Relaxed crystal structures

SnGeSe2 (R3m), relaxed in HSE06:
{"group": "R3m", "cell": {"a": 4.064, "c": 21.503}, "sites": [["Ge", "3a", 0, 0, 0], ["Sn", "3a", 0, 0, 0.5004], ["Se", "3a", 0, 0, 0.2387], ["Se", "3a", 0, 0, 0.7273]]}

LiTaSe2 (P63/mmc), relaxed in HSE06:
{"group": "P6_3/mmc", "cell": {"a": 3.478, "c": 13.568}, "sites": [["Li", "2a", 0, 0, 0], ["Ta", "2b", 0, 0, 0.25], ["Se", "4f", "1/3", "2/3", 0.1279]]}

NaTaSe2 (P63/mmc), relaxed in HSE06:
{"group": "P6_3/mmc", "cell": {"a": 3.518, "c": 14.964}, "sites": [["Na", "2a", 0, 0, 0], ["Ta", "2b", 0, 0, 0.25], ["Se", "4f", "1/3", "2/3", 0.1406]]}

LiTaSe2 (P63/mmc), relaxed in HSE06:
{"group": "P6_3/mmc", "cell": {"a": 3.465, "c": 13.757}, "sites": [["Li", "2a", 0, 0, 0], ["Ta", "2c", "1/3", "2/3", 0.25], ["Se", "4f", "1/3", "2/3", 0.6287]]}

BiInSe2 (R-3m), relaxed in HSE06:
{"group": "R-3m", "cell": {"a": 4.265, "c": 22.098}, "sites": [["In", "3a", 0, 0, 0], ["Bi", "3b", 0, 0, 0.5], ["Se", "6c", 0, 0, 0.2417]]}

CaSnSe2 (I41/amd), relaxed in HSE06:
{"group": "I4_1/amd", "origin": 1, "cell": {"a": 5.991, "c": 12.029}, "sites": [["Ca", "4a", 0, 0, 0], ["Sn", "4b", 0, 0, 0.5], ["Se", "8e", 0, 0, 0.2475]]}

CaSnSe2 (P4/mmm), relaxed in HSE06:
{"group": "P4/mmm", "cell": {"a": 4.23, "c": 6.009}, "sites": [["Ca", "1a", 0, 0, 0], ["Sn", "1d", 0.5, 0.5, 0.5], ["Se", "1b", 0, 0, 0.5], ["Se", "1c", 0.5, 0.5, 0]]}

BiCuSe2 (R-3m), relaxed in r2SCANh:
{"group": "R-3m", "cell": {"a": 4.042, "c": 19.036}, "sites": [["Cu", "3a", 0, 0, 0], ["Bi", "3b", 0, 0, 0.5], ["Se", "6c", 0, 0, 0.261]]}

PbSnSe2 (R3m), relaxed in HSE06:
{"group": "R3m", "cell": {"a": 4.303, "c": 21.47}, "sites": [["Pb", "3a", 0, 0, 0], ["Sn", "3a", 0, 0, 0.4993], ["Se", "3a", 0, 0, 0.2368], ["Se", "3a", 0, 0, 0.7421]]}

CuTaSe2 (P63mc), relaxed in r2SCANh:
{"group": "P6_3mc", "cell": {"a": 3.516, "c": 13.888}, "sites": [["Cu", "2b", "1/3", "2/3", 0.457], ["Ta", "2b", "1/3", "2/3", 0.2402], ["Se", "2b", "1/3", "2/3", 0.6239], ["Se", "2b", "1/3", "2/3", 0.8607]]}

CaSnSe2 (I41/amd), relaxed in r2SCANh:
{"group": "I4_1/amd", "origin": 1, "cell": {"a": 5.986, "c": 12.017}, "sites": [["Ca", "4a", 0, 0, 0], ["Sn", "4b", 0, 0, 0.5], ["Se", "8e", 0, 0, 0.2473]]}

LiTaSe2 (R-3m), relaxed in HSE06:
{"group": "R-3m", "cell": {"a": 3.472, "c": 41.003}, "sites": [["Li", "3a", 0, 0, 0], ["Li", "3b", 0, 0, 0.5], ["Ta", "6c", 0, 0, 0.0828], ["Se", "6c", 0, 0, 0.2909], ["Se", "6c", 0, 0, 0.2098]]}
